Relaxed structures: Fe(110) on In2O3(110) (bixbyite structure)

The metal film is strained to fit the substrate, and the learned potential PET-MAD placed it. DFT then relaxed the substrate's upper half and the film's two nearest planes, with the rest of the film rigid.

The substrate's slab alone (32 In and 48 O atoms), relaxed in r2SCAN+rVV10:
80
Lattice="-2.9239 8.2699 0 -8.7716 0 0 0 0 31.4043" pbc="T T F"
O -2.297 0.1 5.5
O -5.029 2.054 5.559
O -9.108 2.392 5.707
O -2.67 5.756 5.714
In -7.103 1.827 5.794
In -10.227 4.133 5.922
In -7.319 8.248 5.914
O -6.766 6.178 6.046
O -9.488 8.102 6.023
In -4.64 6.4 6.093
In -1.639 1.166 7.237
O -9.19 5.175 7.426
O -6.83 2.932 7.524
O -2.481 3.176 7.482
In -10.438 6.943 7.495
In -4.596 2.817 7.577
O -4.889 4.915 7.729
O -3.724 7.526 7.733
O -3.763 0.78 7.808
In -7.096 5.075 7.827
O -9.633 8.266 9.02
O -0.692 1.842 9.082
In -10.03 3.982 9.168
O -6.516 6.555 9.336
In -7.315 2.078 9.428
O -2.23 5.849 9.417
In -4.37 6.202 9.388
In -4.593 0.147 9.639
O -5.168 2.296 9.661
O -7.938 4.162 9.713
In -10.425 7.364 10.9
O -2.061 3.374 11.035
O -4.986 4.893 11.02
O -3.862 7.481 11.066
In -1.264 1.314 11.177
In -7.112 5.449 11.177
O -3.351 0.905 11.279
O -7.818 1.244 11.336
O -8.345 7.261 11.34
In -4.188 2.961 11.419
O -8.048 4.219 12.639
In -4.192 6.065 12.728
O -10.732 6.205 12.664
O -5.428 1.935 12.907
In -4.376 0.017 12.968
In -10.213 4.115 12.979
O -6.277 6.358 13.018
O -0.949 2.018 13.218
In -7.503 2.189 13.242
O -3.607 4.032 13.353
In -7.47 5.285 14.499
O -3.393 1.061 14.578
In -10.416 6.975 14.644
O -3.895 7.044 14.576
O -8.321 7.32 14.63
In -4.598 2.841 14.793
O -7.816 0.808 14.896
O -9.564 4.803 14.899
In -1.291 0.902 14.974
O -6.692 3.372 14.981
O -6.458 5.944 16.326
In -7.195 8.065 16.326
O -3.799 4.133 16.483
O -5.22 1.651 16.59
O -9.466 2.36 16.555
O -10.927 6.37 16.554
O -2.21 0.027 16.733
In -7.321 2.106 16.672
In -4.304 6.305 16.663
In -1.663 4.204 16.781
In -4.49 2.9 18.116
In -7.497 5.375 18.117
O -8.126 7.365 18.15
O -6.436 3.611 18.242
O -7.851 0.899 18.312
In -1.208 0.924 18.328
In -10.307 7.11 18.396
O -9.502 5.019 18.473
O -2.646 2.39 18.727
O -3.7 7.03 18.679

The strained film alone (48 Fe atoms), relaxed in r2SCAN+rVV10:
48
Lattice="-2.9239 8.2699 0 -8.7716 0 0 0 0 31.4043" pbc="T T F"
Fe -3.1 0.637 20.513
Fe -5.54 1.273 20.484
Fe -7.987 1.897 20.523
Fe -1.636 2.705 20.522
Fe -4.082 3.347 20.495
Fe -6.527 3.97 20.523
Fe -8.961 4.792 20.53
Fe -2.638 5.424 20.499
Fe -5.073 6.066 20.527
Fe -7.505 6.871 20.508
Fe -9.951 7.49 20.485
Fe -3.613 8.119 20.504
Fe -7.501 0.573 22.445
Fe -1.168 1.275 22.423
Fe -3.605 1.976 22.438
Fe -6.042 2.643 22.441
Fe -8.479 3.344 22.417
Fe -2.143 4.047 22.438
Fe -4.58 4.714 22.44
Fe -7.019 5.42 22.409
Fe -9.459 6.125 22.442
Fe -3.121 6.787 22.44
Fe -5.556 7.485 22.429
Fe -7.992 8.181 22.442
Fe -3.121 0.59 24.419
Fe -5.557 1.279 24.419
Fe -7.994 1.968 24.419
Fe -1.659 2.657 24.419
Fe -4.095 3.346 24.419
Fe -6.532 4.036 24.419
Fe -8.968 4.725 24.419
Fe -2.633 5.414 24.419
Fe -5.07 6.103 24.419
Fe -7.506 6.792 24.419
Fe -9.943 7.481 24.419
Fe -3.608 8.171 24.419
Fe -7.506 0.59 26.437
Fe -1.171 1.279 26.437
Fe -3.608 1.968 26.437
Fe -6.045 2.657 26.437
Fe -8.481 3.346 26.437
Fe -2.146 4.036 26.437
Fe -4.583 4.725 26.437
Fe -7.019 5.414 26.437
Fe -9.456 6.103 26.437
Fe -3.121 6.792 26.437
Fe -5.557 7.481 26.437
Fe -7.994 8.171 26.437

The substrate's slab alone (32 In and 48 O atoms), relaxed in r2SCAN+rVV10:
80
Lattice="-2.9239 8.2699 0 -8.7716 0 0 0 0 31.4043" pbc="T T F"
O -2.297 0.1 5.5
O -5.029 2.054 5.559
O -9.108 2.392 5.707
O -2.67 5.756 5.714
In -7.103 1.827 5.794
In -10.227 4.133 5.922
In -7.319 8.248 5.914
O -6.766 6.178 6.046
O -9.488 8.102 6.023
In -4.64 6.4 6.093
In -1.639 1.166 7.237
O -9.19 5.175 7.426
O -6.83 2.932 7.524
O -2.481 3.176 7.482
In -10.438 6.943 7.495
In -4.596 2.817 7.577
O -4.889 4.915 7.729
O -3.724 7.526 7.733
O -3.763 0.78 7.808
In -7.096 5.075 7.827
O -9.633 8.266 9.02
O -0.692 1.842 9.082
In -10.03 3.982 9.168
O -6.516 6.555 9.336
In -7.315 2.078 9.428
O -2.23 5.849 9.417
In -4.37 6.202 9.388
In -4.593 0.147 9.639
O -5.168 2.296 9.661
O -7.938 4.162 9.713
In -10.425 7.364 10.9
O -2.061 3.374 11.035
O -4.986 4.893 11.02
O -3.862 7.481 11.066
In -1.264 1.314 11.177
In -7.112 5.449 11.177
O -3.351 0.905 11.279
O -7.818 1.244 11.336
O -8.345 7.261 11.34
In -4.188 2.961 11.419
O -8.082 4.238 12.645
In -4.191 6.061 12.721
O -10.743 6.225 12.682
O -5.414 1.909 12.915
In -4.379 0.001 12.972
In -1.461 4.125 12.992
O -6.278 6.359 13.011
O -0.935 2.024 13.232
In -7.494 2.2 13.239
O -3.612 4.016 13.294
In -7.519 5.303 14.493
O -3.33 1.015 14.608
O -3.884 7.039 14.588
O -8.353 7.38 14.648
In -10.433 6.954 14.708
In -4.576 2.824 14.766
O -7.808 0.797 14.923
O -6.688 3.379 14.934
O -9.631 4.886 14.935
In -1.243 0.892 14.988
O -3.714 4.145 16.221
O -6.505 6.028 16.187
In -7.09 8.144 16.315
O -9.409 2.448 16.478
O -5.148 1.718 16.621
In -7.274 2.081 16.639
In -4.378 6.211 16.571
O -11.019 6.461 16.749
O -2.056 0.004 16.906
In -1.641 4.295 16.88
In -4.598 3.344 18.049
In -1.234 1.372 18.214
O -6.707 3.369 18.191
In -7.084 5.436 18.195
O -7.791 7.514 18.23
O -8.035 0.693 18.341
In -9.831 7.216 18.275
O -9.208 5.189 18.39
O -2.602 2.869 18.511
O -4.944 5.438 18.484

The strained film alone (48 Fe atoms), relaxed in r2SCAN+rVV10:
48
Lattice="-2.9239 8.2699 0 -8.7716 0 0 0 0 31.4043" pbc="T T F"
Fe -1.269 0.264 20.884
Fe -3.706 0.953 20.884
Fe -6.142 1.642 20.884
Fe -8.579 2.331 20.884
Fe -2.244 3.021 20.884
Fe -4.68 3.71 20.884
Fe -7.117 4.399 20.884
Fe -9.553 5.088 20.884
Fe -3.218 5.777 20.884
Fe -5.655 6.466 20.884
Fe -8.091 7.155 20.884
Fe -10.528 7.845 20.884
Fe -5.664 0.261 22.822
Fe -8.101 0.95 22.822
Fe -1.766 1.639 22.822
Fe -4.202 2.328 22.822
Fe -6.639 3.017 22.822
Fe -9.075 3.706 22.822
Fe -2.74 4.396 22.822
Fe -5.177 5.085 22.822
Fe -7.613 5.774 22.822
Fe -10.05 6.463 22.822
Fe -3.715 7.152 22.822
Fe -6.151 7.841 22.822
Fe -1.266 0.265 24.813
Fe -3.703 0.954 24.813
Fe -6.139 1.643 24.813
Fe -8.576 2.333 24.813
Fe -2.241 3.022 24.813
Fe -4.677 3.711 24.813
Fe -7.114 4.4 24.813
Fe -9.55 5.089 24.813
Fe -3.215 5.778 24.813
Fe -5.652 6.468 24.813
Fe -8.089 7.157 24.813
Fe -10.525 7.846 24.813
Fe -5.652 0.265 26.832
Fe -8.089 0.954 26.832
Fe -1.754 1.643 26.832
Fe -4.19 2.333 26.832
Fe -6.627 3.022 26.832
Fe -9.063 3.711 26.832
Fe -2.728 4.4 26.832
Fe -5.165 5.089 26.832
Fe -7.601 5.778 26.832
Fe -10.038 6.468 26.832
Fe -3.703 7.157 26.832
Fe -6.139 7.846 26.832
